Relaxed structures: R-3m LiPb(11-20) on P2/c GdTaO4(001)

3 cells of LiPb(11-20) on 2 of GdTaO4(001), with [1-102] along [100]; the film is strained by +3.5% and +3.0% in the plane and −3.3% along its normal. The learned potential PET-MAD placed the film on the substrate, for up to three pairs of terminations. DFT then relaxed up to 6 Å on each side of the interface, with the rest of the substrate held and the rest of the film rigid, and the same atoms of each slab alone.

The interface (14 Gd, 15 Li, 56 O, 15 Pb and 14 Ta atoms), relaxed in r2SCAN+rVV10:
114
Lattice="5.141 0 0 0 10.9234 0 0 0 43.2" pbc="T T F"
O 0.25 2.74 6.836
O 0.25 8.201 6.836
O 3.376 5.14 7.019
O 3.376 10.602 7.019
Gd 1.882 1.294 7.935
Ta 4.482 3.945 7.883
Gd 1.882 6.756 7.935
Ta 4.482 9.406 7.883
O 0.667 5.08 8.632
O 0.667 10.542 8.632
O 3.162 2.975 8.973
O 3.162 8.437 8.973
O 0.49 2.45 9.439
O 0.49 7.911 9.439
O 3.096 0.409 9.703
O 3.096 5.871 9.703
Ta 4.282 1.624 10.527
Gd 1.693 4.163 10.518
Ta 4.282 7.085 10.527
Gd 1.693 9.625 10.518
O 0.291 0.396 11.326
O 0.291 5.858 11.326
O 2.929 2.407 11.742
O 2.929 7.868 11.742
O 0.17 3.023 11.945
O 0.17 8.485 11.945
O 2.782 5.005 12.368
O 2.782 10.467 12.368
Gd 1.393 1.283 13.15
Ta 3.963 3.785 13.15
Gd 1.393 6.745 13.15
Ta 3.963 9.247 13.15
O 0.004 5.005 13.933
O 0.004 10.467 13.933
O 2.629 3.068 14.428
O 2.629 8.53 14.428
O 4.988 2.394 14.518
O 4.988 7.856 14.518
O 2.472 0.457 15.013
O 2.472 5.918 15.013
Ta 3.654 1.676 15.795
Gd 1.083 4.179 15.795
Ta 3.654 7.138 15.795
Gd 1.083 9.64 15.795
O 4.835 0.457 16.578
O 4.835 5.918 16.578
O 2.32 2.394 17.073
O 2.32 7.856 17.073
O 4.678 3.068 17.162
O 4.678 8.53 17.162
O 2.163 5.005 17.657
O 2.163 10.467 17.657
Gd 0.774 1.283 18.44
Ta 3.344 3.785 18.44
Gd 0.774 6.745 18.44
Ta 3.344 9.247 18.44
O 4.526 5.005 19.223
O 4.526 10.467 19.223
O 2.022 3.054 19.676
O 1.979 8.523 19.678
O 4.331 7.833 19.801
O 4.399 2.385 19.871
O 1.883 0.463 20.32
O 1.832 5.908 20.3
Ta 3.056 1.681 21.107
Gd 0.46 4.219 21.101
Ta 2.951 7.174 21.107
Gd 0.517 9.638 21.071
O 4.064 0.342 22.038
O 3.999 5.862 22.016
O 1.722 2.536 22.188
O 1.629 7.885 22.288
O 4.105 8.617 22.32
O 4.174 3.04 22.558
O 1.334 5.063 23.093
O 1.432 10.486 23.114
Ta 2.846 4.058 23.619
Ta 3.149 9.815 23.586
Gd 0.44 1.482 23.847
Gd 5.112 6.907 23.769
O 3.85 0.247 24.626
O 3.796 5.224 24.68
O 2.266 2.746 24.766
O 3.412 8.398 24.75
Li 3.078 1.418 25.973
Li 3.527 5.218 26.54
Li 3.465 8.646 26.588
Pb 0.878 10.48 26.894
Pb 0.393 2.937 26.989
Pb 0.874 6.964 26.968
Pb 3.034 3.149 29.004
Pb 3.292 10.544 29.043
Pb 3.276 6.871 29.087
Li 0.58 4.98 29.197
Li 0.678 8.721 29.277
Li 0.628 1.264 29.371
Li 3.482 1.344 31.647
Pb 0.911 3.164 31.647
Li 3.482 4.985 31.647
Pb 0.911 6.805 31.647
Li 3.482 8.626 31.647
Pb 0.911 10.447 31.647
Li 0.911 1.346 34.022
Li 0.911 4.987 34.022
Li 0.911 8.629 34.022
Pb 3.475 3.164 34.106
Pb 3.475 6.805 34.106
Pb 3.475 10.446 34.106
Li 3.48 1.346 36.48
Pb 0.905 3.167 36.488
Li 3.48 4.987 36.48
Pb 0.905 6.809 36.488
Li 3.48 8.628 36.48
Pb 0.905 10.45 36.488

The strained slab of R-3m LiPb(11-20) alone (15 Li and 15 Pb atoms), relaxed in r2SCAN+rVV10:
30
Lattice="5.141 0 0 0 10.9234 0 0 0 23.04" pbc="T T F"
Pb 0.978 3.196 6.635
Pb 0.965 6.842 6.649
Pb 0.97 10.515 6.639
Li 3.531 1.397 6.676
Li 3.529 5.006 6.679
Li 3.522 8.687 6.677
Pb 3.092 6.848 9.044
Li 0.48 1.395 9.123
Pb 3.078 3.206 9.06
Li 0.49 5.019 9.119
Li 0.493 8.678 9.116
Pb 3.082 10.495 9.053
Li 3.382 1.387 11.538
Pb 0.812 3.208 11.538
Li 3.382 5.028 11.538
Pb 0.812 6.849 11.538
Li 3.382 8.669 11.538
Pb 0.812 10.49 11.538
Li 0.811 1.39 13.913
Li 0.811 5.031 13.913
Li 0.811 8.672 13.913
Pb 3.376 3.207 13.997
Pb 3.376 6.848 13.997
Pb 3.376 10.489 13.997
Li 3.381 1.389 16.372
Pb 0.806 3.211 16.38
Li 3.381 5.03 16.372
Pb 0.806 6.852 16.38
Li 3.381 8.671 16.372
Pb 0.806 10.493 16.38
